Relaxed structures from a DFT study of F on O's site next to a vacancy of O in HfZrO4 (Pc)

They can include metastable forms and reference structures, such as a clean host or a free molecule. Learned potentials proposed many of the starting structures, and made any amorphous part.

A periodic cell (FHf24O94Zr24, charge +1), relaxed in HSE06:
143
Lattice="-5.2703 -10.0914 5.0721 -5.2277 5.0457 -10.1443 5.2845 -5.0457 -10.1443" pbc="T T T"
Zr -0.104 -1.167 -17.747
O -1.362 -4.857 -16.474
O -1.358 0.198 -16.475
O -0.673 -2.174 -15.947
Hf -2.422 -6.218 -15.208
Hf 0.227 -3.842 -15.238
Hf -2.402 -1.161 -15.211
O -1.162 -4.829 -13.967
O -3.788 -5.221 -13.93
O -3.779 -0.171 -13.947
O -1.126 0.176 -13.948
O -4.507 -7.912 -13.402
O -1.869 -7.203 -13.372
O -4.517 -2.863 -13.413
O 0.75 -2.852 -13.425
O -1.893 -2.172 -13.406
Zr -0.091 -6.155 -12.774
Zr -2.756 -8.899 -12.67
Zr -5.387 -6.225 -12.68
Zr -2.757 -3.849 -12.664
Zr 2.516 -3.847 -12.67
Zr -0.12 -1.188 -12.665
Zr -2.751 1.189 -12.665
O -3.99 -10.259 -11.403
O -4.035 -5.213 -11.385
O 1.227 -5.245 -11.414
O -1.388 -4.947 -11.411
O 3.864 -4.866 -11.404
O -4.007 -0.187 -11.4
O -1.381 0.178 -11.4
O -1.346 -9.835 -11.288
O -3.284 -7.865 -10.878
O -5.936 -7.23 -10.865
O -3.32 -2.867 -10.854
O 1.924 -2.862 -10.87
O -5.943 -2.182 -10.866
O -0.71 -2.218 -10.886
O -3.326 2.192 -10.859
F -0.65 -7.254 -10.838
Hf -2.399 -11.266 -10.116
Hf 0.236 -9.059 -10.068
Hf -5.034 -8.902 -10.137
Hf -2.521 -6.159 -10.103
Hf 2.826 -6.233 -10.139
Hf -5.077 -3.855 -10.127
Hf 0.196 -3.879 -10.135
Hf -2.434 -1.173 -10.138
Hf -5.058 1.173 -10.134
O -3.728 -10.219 -8.877
O -3.817 -5.209 -8.853
O 1.437 -5.242 -8.881
O -6.442 -4.866 -8.864
O -1.194 -4.88 -8.88
O 4.07 -4.864 -8.879
O -3.81 -0.179 -8.874
O -6.442 0.179 -8.872
O -1.179 0.178 -8.877
O -1.866 -7.275 -8.425
O -1.901 -12.235 -8.318
O 0.696 -7.951 -8.324
O -4.53 -7.876 -8.345
O -7.166 -7.225 -8.332
O 3.342 -7.217 -8.331
O -4.539 -2.863 -8.323
O 0.715 -2.879 -8.344
O -7.161 -2.182 -8.328
O -1.907 -2.175 -8.335
O -4.538 2.181 -8.328
Zr -0.116 -11.287 -7.611
Zr -2.772 -8.877 -7.577
Zr 2.501 -8.898 -7.583
Zr -5.414 -6.225 -7.575
Zr -0.138 -6.235 -7.595
Zr -8.032 -3.87 -7.599
Zr 2.49 -3.864 -7.605
Zr -2.768 -3.837 -7.572
Zr -5.396 -1.177 -7.592
Zr -0.131 -1.183 -7.605
Zr -2.763 1.183 -7.6
O -1.384 -9.915 -6.396
O -4.029 -10.276 -6.329
O 1.249 -10.269 -6.316
O -9.287 -5.23 -6.328
O -4.032 -5.224 -6.311
O 1.235 -5.231 -6.332
O -6.659 -4.854 -6.301
O -1.397 -4.871 -6.333
O -4.015 -0.181 -6.333
O -1.385 0.181 -6.336
O -0.722 -12.287 -5.768
O -3.341 -7.893 -5.779
O 1.926 -7.887 -5.794
O -5.974 -7.238 -5.785
O -0.725 -7.245 -5.81
O -8.592 -2.852 -5.787
O -3.341 -2.853 -5.777
O 1.923 -2.857 -5.796
O -5.958 -2.173 -5.763
O -0.713 -2.196 -5.798
O -3.316 2.186 -5.787
Hf 0.182 -13.959 -5.066
Hf -2.434 -11.267 -5.086
Hf -5.074 -8.922 -5.065
Hf 0.195 -8.912 -5.076
Hf -7.707 -6.221 -5.052
Hf 0.193 -3.868 -5.066
Hf -2.429 -1.169 -5.074
Hf -2.446 -6.208 -5.049
Hf -5.078 -3.866 -5.044
O -3.822 -10.272 -3.808
O -1.195 -9.909 -3.831
O -9.082 -5.221 -3.799
O -3.821 -5.207 -3.781
O -6.454 -4.858 -3.755
O -1.189 -4.863 -3.805
O -3.829 -0.17 -3.813
O -1.201 0.188 -3.806
O -1.926 -12.261 -3.258
O -4.548 -7.908 -3.265
O -1.919 -7.219 -3.256
O 0.701 -2.871 -3.258
O -1.931 -2.17 -3.259
O -7.177 -7.213 -3.249
O -4.556 -2.851 -3.236
Zr -2.777 -8.914 -2.536
Zr -5.4 -6.246 -2.519
Zr -0.147 -6.218 -2.536
Zr -2.781 -3.848 -2.507
Zr -0.155 -1.182 -2.529
O -4.032 -10.283 -1.264
O -1.411 -9.904 -1.264
O -1.404 -4.86 -1.256
O -4.012 -5.269 -1.237
O -3.338 -7.917 -0.719
O -5.969 -7.239 -0.733
O -3.388 -2.878 -0.687
O -0.737 -2.198 -0.723
Hf -2.453 -11.271 0.002
Hf -5.073 -8.925 0
Hf -2.433 -6.241 0.003
O -3.839 -10.288 1.266
O -3.845 -5.248 1.283
O -4.56 -7.943 1.804

A periodic cell (FHf24O94Zr24, net moment 1 μB), relaxed in HSE06:
143
Lattice="-5.2703 -10.0914 5.0721 -5.2277 5.0457 -10.1443 5.2845 -5.0457 -10.1443" pbc="T T T"
Zr -0.097 -1.16 -17.749
O -1.352 -4.853 -16.47
O -1.361 0.198 -16.478
O -0.674 -2.17 -15.944
Hf -2.425 -6.215 -15.214
Hf 0.235 -3.834 -15.232
Hf -2.405 -1.158 -15.211
O -1.165 -4.831 -13.964
O -1.143 0.184 -13.952
O -3.788 -5.223 -13.927
O -3.784 -0.177 -13.943
O -4.512 -7.912 -13.406
O -1.875 -7.202 -13.37
O -4.52 -2.869 -13.401
O 0.737 -2.869 -13.402
O -1.895 -2.169 -13.405
Zr -0.1 -6.163 -12.77
Zr -2.758 -8.91 -12.675
Zr -5.387 -6.227 -12.679
Zr 2.511 -3.854 -12.661
Zr -2.758 -3.848 -12.663
Zr -0.12 -1.183 -12.675
Zr -2.752 1.188 -12.667
O -3.997 -10.239 -11.422
O 1.218 -5.251 -11.411
O -4.036 -5.212 -11.384
O -1.391 -4.949 -11.408
O 3.854 -4.882 -11.404
O -4.006 -0.188 -11.393
O -1.378 0.179 -11.404
O -1.346 -9.847 -11.324
O -3.282 -7.867 -10.873
O -5.936 -7.23 -10.867
O -3.316 -2.864 -10.851
O 1.923 -2.872 -10.858
O -5.943 -2.18 -10.861
O -0.708 -2.215 -10.881
O -3.329 2.197 -10.874
F -0.663 -7.264 -10.822
Hf -2.332 -11.249 -10.077
Hf -5.036 -8.912 -10.146
Hf 2.814 -6.251 -10.14
Hf -2.52 -6.164 -10.097
Hf -5.078 -3.852 -10.129
Hf 0.193 -3.878 -10.136
Hf -2.428 -1.167 -10.132
Hf -5.05 1.172 -10.126
Hf 0.193 -9.108 -10.025
O -3.773 -10.25 -8.887
O -3.823 -5.203 -8.858
O 1.434 -5.246 -8.882
O -6.444 -4.865 -8.873
O -1.197 -4.866 -8.881
O 4.068 -4.862 -8.88
O -3.789 -0.165 -8.862
O -6.423 0.176 -8.868
O -1.164 0.177 -8.877
O -4.53 -7.879 -8.36
O -1.894 -7.222 -8.382
O -1.914 -12.242 -8.306
O 0.686 -7.951 -8.292
O -7.168 -7.224 -8.336
O 3.342 -7.213 -8.331
O -4.536 -2.859 -8.327
O 0.713 -2.885 -8.338
O -7.153 -2.179 -8.324
O -1.906 -2.177 -8.334
O -4.536 2.184 -8.321
Zr -0.143 -11.245 -7.654
Zr -2.768 -8.898 -7.612
Zr 2.511 -8.891 -7.57
Zr -5.412 -6.227 -7.587
Zr -0.145 -6.24 -7.593
Zr -8.045 -3.86 -7.609
Zr 2.487 -3.868 -7.61
Zr -2.766 -3.843 -7.577
Zr -5.386 -1.171 -7.588
Zr -0.132 -1.185 -7.606
Zr -2.744 1.209 -7.573
O -1.377 -9.913 -6.38
O -4.019 -10.286 -6.334
O 1.263 -10.266 -6.312
O -9.295 -5.226 -6.338
O -4.031 -5.228 -6.318
O 1.236 -5.231 -6.331
O -6.657 -4.852 -6.318
O -1.4 -4.868 -6.328
O -4.015 -0.178 -6.323
O -1.394 0.144 -6.337
O -0.737 -12.305 -5.774
O -3.324 -7.902 -5.767
O 1.93 -7.888 -5.777
O -5.969 -7.24 -5.803
O -0.711 -7.234 -5.787
O -8.589 -2.857 -5.786
O -3.344 -2.854 -5.786
O 1.923 -2.86 -5.795
O -5.958 -2.173 -5.763
O -0.713 -2.206 -5.791
O -3.317 2.195 -5.774
Hf 0.175 -13.954 -5.072
Hf -2.426 -11.271 -5.091
Hf -5.058 -8.921 -5.073
Hf 0.196 -8.92 -5.08
Hf -7.707 -6.216 -5.074
Hf -5.08 -3.869 -5.053
Hf 0.188 -3.876 -5.064
Hf -2.434 -1.179 -5.069
Hf -2.446 -6.217 -5.049
O -3.818 -10.28 -3.809
O -1.192 -9.911 -3.826
O -9.082 -5.227 -3.812
O -3.823 -5.205 -3.787
O -6.459 -4.856 -3.775
O -1.189 -4.866 -3.798
O -3.831 -0.177 -3.807
O -1.203 0.185 -3.806
O -1.928 -12.261 -3.253
O -4.535 -7.909 -3.286
O -7.18 -7.218 -3.3
O 0.699 -2.877 -3.259
O -1.936 -2.179 -3.251
O -1.919 -7.218 -3.247
O -4.562 -2.852 -3.246
Zr -2.778 -8.916 -2.541
Zr -5.407 -6.252 -2.535
Zr -0.151 -6.22 -2.533
Zr -2.798 -3.854 -2.49
Zr -0.16 -1.187 -2.529
O -4.035 -10.284 -1.266
O -1.412 -9.905 -1.266
O -4.022 -5.301 -1.232
O -1.407 -4.862 -1.25
O -6.006 -7.33 -0.85
O -3.332 -7.925 -0.716
O -3.396 -2.887 -0.69
O -0.735 -2.204 -0.718
Hf -2.455 -11.272 -0.002
Hf -5.073 -8.926 -0.003
Hf -2.442 -6.239 0.008
O -3.842 -10.3 1.264
O -3.803 -5.215 1.305
O -4.551 -7.935 1.783

A periodic cell (FHf24O94Zr24, charge -3), relaxed in HSE06:
143
Lattice="-5.2703 -10.0914 5.0721 -5.2277 5.0457 -10.1443 5.2845 -5.0457 -10.1443" pbc="T T T"
Zr -0.103 -1.159 -17.813
O -1.387 -4.861 -16.463
O -1.347 0.182 -16.5
O -0.674 -2.238 -16.153
Hf 0.13 -3.869 -15.271
Hf -2.341 -1.18 -15.237
Hf -2.425 -6.195 -15.143
O -3.873 -5.312 -13.981
O -3.786 -0.224 -13.98
O -1.062 -4.953 -13.946
O -1.214 0.172 -13.93
O -1.594 -2.378 -13.797
F 0.886 -2.724 -13.612
O -4.54 -7.932 -13.398
O -1.896 -7.249 -13.391
O -4.397 -2.828 -13.36
Zr -2.761 -8.912 -12.657
Zr -5.337 -6.188 -12.67
Zr -2.718 1.105 -12.689
Zr -0.113 -6.231 -12.633
Zr 2.569 -3.886 -12.649
Zr -2.478 -3.516 -12.344
Zr -0.328 -1.415 -12.273
O -4.021 -10.295 -11.431
O -1.383 -9.919 -11.393
O -4.016 -5.224 -11.358
O 1.268 -5.202 -11.408
O 3.872 -4.851 -11.405
O -4.012 -0.155 -11.41
O -1.382 -4.969 -11.32
O -1.322 0.31 -11.337
O 1.766 -2.723 -11.009
O -3.338 -7.913 -10.877
O -0.707 -7.282 -10.858
O -5.915 -2.193 -10.854
O -3.323 2.211 -10.883
O -5.937 -7.248 -10.838
O -3.313 -2.923 -10.527
Hf 2.8 -6.214 -10.157
Hf 0.094 -3.769 -10.196
Hf -2.434 -11.276 -10.148
Hf -5.063 -8.965 -10.089
Hf 0.203 -8.933 -10.14
Hf -2.472 -6.247 -10.116
Hf -5.074 -3.909 -10.102
Hf -2.355 -1.175 -10.129
Hf -5.044 1.173 -10.146
O -3.69 -10.168 -8.958
O -1.123 -9.938 -8.865
O 1.444 -5.242 -8.887
O 4.061 -4.849 -8.912
O -3.86 -0.178 -8.859
O -6.443 0.187 -8.874
O -3.84 -5.266 -8.833
O -6.455 -4.881 -8.85
O -1.217 -4.841 -8.85
O -1.232 0.292 -8.808
O -1.899 -12.288 -8.353
O 0.724 -7.907 -8.361
O 3.345 -7.224 -8.406
O -4.51 2.212 -8.396
O -4.542 -7.909 -8.315
O -7.168 -7.231 -8.306
O -1.9 -7.229 -8.32
O 0.724 -2.903 -8.315
O -7.173 -2.179 -8.348
O -4.605 -2.928 -8.222
O -1.949 -2.143 -8.248
Zr -0.161 -1.189 -7.687
Zr -0.118 -11.269 -7.597
Zr -2.766 -8.932 -7.598
Zr 2.487 -8.885 -7.614
Zr -5.401 -6.246 -7.568
Zr -0.137 -6.21 -7.613
Zr -8.026 -3.862 -7.599
Zr -2.786 -3.865 -7.6
Zr 2.475 -3.859 -7.627
Zr -5.404 -1.195 -7.602
Zr -2.788 1.178 -7.603
O 1.223 -5.21 -6.36
O -3.973 -10.235 -6.332
O 1.236 -10.25 -6.347
O -1.367 -9.903 -6.32
O -9.291 -5.208 -6.337
O -4.026 -5.217 -6.309
O -6.671 -4.854 -6.315
O -1.404 -4.863 -6.324
O -4.059 -0.181 -6.318
O -1.408 0.187 -6.305
O 1.908 -7.872 -5.853
O -0.773 -12.311 -5.827
O -3.335 -7.878 -5.784
O -0.688 -7.225 -5.761
O -3.325 -2.851 -5.755
O 1.937 -2.871 -5.793
O -8.612 -2.819 -5.798
O -5.979 -2.195 -5.789
O -0.697 -2.187 -5.779
O -3.353 2.187 -5.807
O -5.935 -7.196 -5.732
Hf 0.197 -13.935 -5.066
Hf -2.455 -11.223 -5.087
Hf -5.056 -8.952 -5.066
Hf -7.688 -6.238 -5.059
Hf -2.426 -6.229 -5.062
Hf -5.074 -3.855 -5.068
Hf 0.192 -3.872 -5.089
Hf -2.428 -1.168 -5.061
Hf 0.262 -8.907 -5.006
O -3.816 -10.25 -3.793
O -1.21 -9.868 -3.788
O -9.069 -5.202 -3.83
O -3.808 -5.221 -3.794
O -6.434 -4.854 -3.792
O -1.18 -4.85 -3.8
O -3.77 -0.077 -3.8
O -1.147 0.163 -3.787
O -1.928 -12.259 -3.298
O 0.723 -2.886 -3.282
O -4.534 -2.846 -3.273
O -1.919 -2.164 -3.25
O -4.527 -7.903 -3.238
O -7.195 -7.186 -3.229
O -1.893 -7.215 -3.241
Zr -2.774 -8.91 -2.516
Zr -5.409 -6.236 -2.533
Zr -0.113 -6.233 -2.541
Zr -2.77 -3.869 -2.539
Zr -0.116 -1.218 -2.531
O -4.037 -10.283 -1.272
O -4.028 -5.237 -1.262
O -1.407 -4.859 -1.258
O -1.41 -9.921 -1.246
O -3.327 -7.912 -0.701
O -5.955 -7.246 -0.724
O -3.358 -2.852 -0.749
O -0.722 -2.184 -0.74
Hf -2.44 -11.3 0.011
Hf -5.076 -8.939 -0.011
Hf -2.437 -6.22 -0.003
O -3.82 -10.278 1.267
O -3.811 -5.227 1.262
O -4.562 -7.918 1.807

A periodic cell (FHf24O94Zr24, charge +1), relaxed in DD-r2SCAN (20.5% exact exchange):
143
Lattice="-5.2573 -10.0683 5.0593 -5.2122 5.0342 -10.1186 5.2723 -5.0342 -10.1186" pbc="T T T"
Zr -0.099 -1.166 -17.704
O -1.346 -4.844 -16.433
O -1.342 0.199 -16.435
O -0.664 -2.168 -15.894
Hf -2.412 -6.204 -15.172
Hf 0.228 -3.839 -15.201
Hf -2.394 -1.158 -15.175
O -3.782 -5.219 -13.9
O -1.164 -4.814 -13.934
O -3.774 -0.181 -13.916
O -1.13 0.182 -13.917
O -4.502 -7.907 -13.359
O -4.509 -2.87 -13.37
O 0.743 -2.86 -13.381
O -1.892 -2.158 -13.364
O -1.87 -7.179 -13.329
Zr -5.369 -6.211 -12.651
Zr -0.089 -6.146 -12.741
Zr -2.746 -8.883 -12.64
Zr -2.745 -3.844 -12.634
Zr 2.513 -3.842 -12.641
Zr -0.114 -1.185 -12.637
Zr -2.739 1.182 -12.636
O -3.969 -10.243 -11.374
O -4.013 -5.207 -11.359
O 1.235 -5.24 -11.386
O -1.372 -4.934 -11.381
O 3.865 -4.853 -11.376
O -3.986 -0.192 -11.372
O -1.366 0.18 -11.373
O -1.334 -9.813 -11.263
O -3.27 -7.855 -10.84
O -5.914 -7.211 -10.827
F -0.646 -7.235 -10.799
O -3.304 -2.867 -10.815
O 1.925 -2.863 -10.831
O -5.92 -2.176 -10.827
O -0.702 -2.211 -10.848
O -3.311 2.181 -10.82
Hf -2.393 -11.242 -10.094
Hf -5.02 -8.887 -10.114
Hf 2.82 -6.217 -10.116
Hf -2.51 -6.147 -10.082
Hf -5.061 -3.852 -10.104
Hf 0.198 -3.874 -10.112
Hf -2.424 -1.171 -10.115
Hf -5.042 1.166 -10.111
Hf 0.238 -9.039 -10.045
O -3.727 -10.208 -8.858
O 1.428 -5.24 -8.862
O -1.196 -4.863 -8.861
O 4.053 -4.848 -8.861
O -3.805 -0.189 -8.856
O -6.429 0.184 -8.854
O -1.182 0.183 -8.859
O -3.811 -5.209 -8.836
O -6.43 -4.85 -8.847
O -1.865 -7.25 -8.396
O -1.903 -12.2 -8.29
O -4.523 -7.873 -8.316
O 0.689 -7.944 -8.295
O -7.152 -7.199 -8.302
O 3.328 -7.192 -8.301
O -4.533 -2.871 -8.293
O 0.707 -2.886 -8.314
O -7.147 -2.168 -8.298
O -1.908 -2.161 -8.305
O -4.532 2.161 -8.298
Zr -0.114 -11.26 -7.595
Zr -2.761 -8.863 -7.561
Zr 2.499 -8.882 -7.567
Zr -5.396 -6.211 -7.559
Zr -0.134 -6.221 -7.577
Zr -8.007 -3.865 -7.582
Zr 2.486 -3.859 -7.588
Zr -2.757 -3.833 -7.556
Zr -5.378 -1.176 -7.575
Zr -0.127 -1.181 -7.588
Zr -2.753 1.176 -7.584
O -1.371 -9.889 -6.38
O -4.008 -10.259 -6.314
O 1.255 -10.251 -6.302
O -9.252 -5.224 -6.313
O -4.01 -5.219 -6.298
O 1.241 -5.224 -6.317
O -1.384 -4.859 -6.318
O -6.631 -4.841 -6.288
O -3.994 -0.186 -6.318
O -1.371 0.181 -6.321
O -3.326 -7.882 -5.755
O 1.925 -7.875 -5.769
O -5.953 -7.219 -5.759
O -0.717 -7.227 -5.783
O -8.564 -2.852 -5.761
O -3.327 -2.853 -5.751
O 1.923 -2.856 -5.77
O -0.705 -2.189 -5.772
O -3.303 2.174 -5.761
O -0.715 -12.256 -5.742
O -5.936 -2.166 -5.735
Hf 0.182 -13.931 -5.056
Hf -2.428 -11.242 -5.074
Hf -5.06 -8.906 -5.055
Hf 0.195 -8.897 -5.065
Hf 0.193 -3.864 -5.055
Hf -2.422 -1.167 -5.063
Hf -7.686 -6.207 -5.042
Hf -2.439 -6.194 -5.039
Hf -5.063 -3.863 -5.034
O -3.819 -10.258 -3.803
O -1.198 -9.88 -3.826
O -9.065 -5.219 -3.795
O -3.817 -5.206 -3.777
O -6.443 -4.842 -3.752
O -1.193 -4.846 -3.799
O -3.824 -0.179 -3.809
O -1.204 0.192 -3.801
O -1.929 -12.224 -3.241
O -4.543 -7.903 -3.249
O -7.166 -7.187 -3.232
O -1.92 -7.193 -3.239
O -4.552 -2.86 -3.218
O 0.693 -2.878 -3.241
O -1.934 -2.156 -3.241
Zr -2.767 -8.897 -2.532
Zr -5.385 -6.231 -2.515
Zr -0.144 -6.205 -2.532
Zr -2.771 -3.844 -2.504
Zr -0.152 -1.18 -2.525
O -4.012 -10.265 -1.262
O -1.398 -9.879 -1.262
O -1.392 -4.848 -1.254
O -3.995 -5.261 -1.236
O -3.325 -7.904 -0.706
O -5.95 -7.221 -0.721
O -3.378 -2.875 -0.675
O -0.732 -2.192 -0.71
Hf -2.447 -11.244 0
Hf -5.059 -8.909 -0.002
Hf -2.426 -6.227 0.001
O -3.836 -10.274 1.258
O -3.839 -5.243 1.273
O -4.556 -7.937 1.807

A periodic cell (FHf24O94Zr24, net moment 1 μB), relaxed in DD-r2SCAN (20.5% exact exchange):
143
Lattice="-5.2573 -10.0683 5.0593 -5.2122 5.0342 -10.1186 5.2723 -5.0342 -10.1186" pbc="T T T"
Zr -0.093 -1.159 -17.704
O -1.337 -4.841 -16.427
O -1.347 0.199 -16.436
O -0.667 -2.164 -15.89
Hf -2.416 -6.201 -15.175
Hf 0.236 -3.83 -15.192
Hf -2.398 -1.155 -15.173
O -3.784 -5.22 -13.896
O -1.167 -4.817 -13.929
O -3.78 -0.187 -13.91
O -1.148 0.191 -13.92
O -4.507 -7.907 -13.362
O -4.514 -2.876 -13.357
O 0.728 -2.878 -13.356
O -1.895 -2.155 -13.361
O -1.877 -7.178 -13.325
Zr -0.098 -6.153 -12.735
Zr -2.747 -8.894 -12.644
Zr -5.369 -6.213 -12.649
Zr -2.747 -3.843 -12.633
Zr 2.508 -3.848 -12.63
Zr -0.115 -1.179 -12.645
Zr -2.741 1.181 -12.637
O -3.975 -10.223 -11.391
O -4.014 -5.206 -11.357
O 1.226 -5.245 -11.382
O -1.377 -4.936 -11.377
O 3.855 -4.868 -11.375
O -3.985 -0.193 -11.364
O -1.364 0.18 -11.375
O -1.334 -9.826 -11.299
O -3.268 -7.857 -10.833
O -5.916 -7.211 -10.828
F -0.66 -7.244 -10.781
O -3.301 -2.863 -10.811
O 1.924 -2.871 -10.818
O -5.921 -2.172 -10.821
O -0.7 -2.207 -10.841
O -3.315 2.187 -10.835
Hf -2.325 -11.223 -10.052
Hf -5.023 -8.896 -10.122
Hf -2.51 -6.151 -10.074
Hf 2.808 -6.236 -10.116
Hf 0.194 -3.873 -10.112
Hf -5.062 -3.848 -10.106
Hf -2.419 -1.164 -10.107
Hf -5.035 1.166 -10.1
Hf 0.191 -9.089 -9.998
O -3.775 -10.241 -8.866
O 1.423 -5.244 -8.862
O -6.433 -4.848 -8.855
O -1.199 -4.847 -8.861
O 4.051 -4.845 -8.861
O -1.166 0.184 -8.857
O -3.819 -5.201 -8.841
O -3.784 -0.174 -8.842
O -6.409 0.181 -8.847
O -1.916 -12.205 -8.276
O -4.525 -7.876 -8.33
O 0.675 -7.947 -8.259
O -7.156 -7.198 -8.305
O -1.898 -7.19 -8.347
O 3.327 -7.187 -8.3
O -4.53 -2.866 -8.296
O 0.705 -2.892 -8.308
O -7.14 -2.165 -8.292
O -1.907 -2.163 -8.303
O -4.53 2.166 -8.29
Zr -0.135 -11.223 -7.636
Zr -2.759 -8.882 -7.599
Zr 2.509 -8.874 -7.552
Zr -5.394 -6.213 -7.57
Zr -0.143 -6.224 -7.573
Zr -8.019 -3.855 -7.591
Zr 2.483 -3.862 -7.592
Zr -2.756 -3.838 -7.56
Zr -5.367 -1.169 -7.569
Zr -0.13 -1.184 -7.589
Zr -2.733 1.204 -7.554
O -1.363 -9.886 -6.367
O -3.999 -10.267 -6.319
O 1.269 -10.248 -6.297
O -9.261 -5.219 -6.322
O -4.011 -5.222 -6.303
O 1.242 -5.224 -6.314
O -1.387 -4.854 -6.311
O -6.63 -4.838 -6.304
O -3.995 -0.182 -6.306
O -1.381 0.143 -6.321
O -5.948 -7.221 -5.777
O -0.703 -7.213 -5.757
O -8.563 -2.856 -5.76
O -3.331 -2.853 -5.759
O 1.922 -2.859 -5.767
O -0.706 -2.199 -5.764
O -0.73 -12.273 -5.748
O -3.311 -7.889 -5.739
O 1.929 -7.876 -5.75
O -5.937 -2.165 -5.734
O -3.306 2.186 -5.745
Hf 0.174 -13.927 -5.06
Hf -2.42 -11.243 -5.08
Hf -5.044 -8.904 -5.062
Hf 0.195 -8.904 -5.069
Hf -7.686 -6.201 -5.063
Hf 0.187 -3.871 -5.052
Hf -2.428 -1.177 -5.056
Hf -2.44 -6.203 -5.037
Hf -5.065 -3.865 -5.042
O -3.815 -10.266 -3.804
O -1.197 -9.882 -3.821
O -9.065 -5.224 -3.806
O -3.82 -5.203 -3.78
O -6.449 -4.839 -3.772
O -1.194 -4.848 -3.79
O -3.826 -0.186 -3.801
O -1.206 0.19 -3.799
O -4.53 -7.903 -3.267
O -7.169 -7.192 -3.284
O -1.931 -12.224 -3.236
O -1.921 -7.192 -3.228
O -4.558 -2.86 -3.227
O 0.69 -2.883 -3.24
O -1.939 -2.165 -3.232
Zr -2.77 -8.898 -2.536
Zr -5.393 -6.236 -2.53
Zr -0.149 -6.206 -2.527
Zr -2.79 -3.85 -2.484
Zr -0.158 -1.186 -2.524
O -4.016 -10.266 -1.264
O -1.4 -9.88 -1.264
O -4.006 -5.294 -1.228
O -1.396 -4.849 -1.245
O -5.991 -7.316 -0.84
O -3.32 -7.913 -0.701
O -3.388 -2.884 -0.675
O -0.731 -2.197 -0.703
Hf -2.449 -11.245 -0.003
Hf -5.061 -8.912 -0.006
Hf -2.435 -6.224 0.009
O -3.839 -10.284 1.256
O -3.793 -5.209 1.299
O -4.548 -7.927 1.785
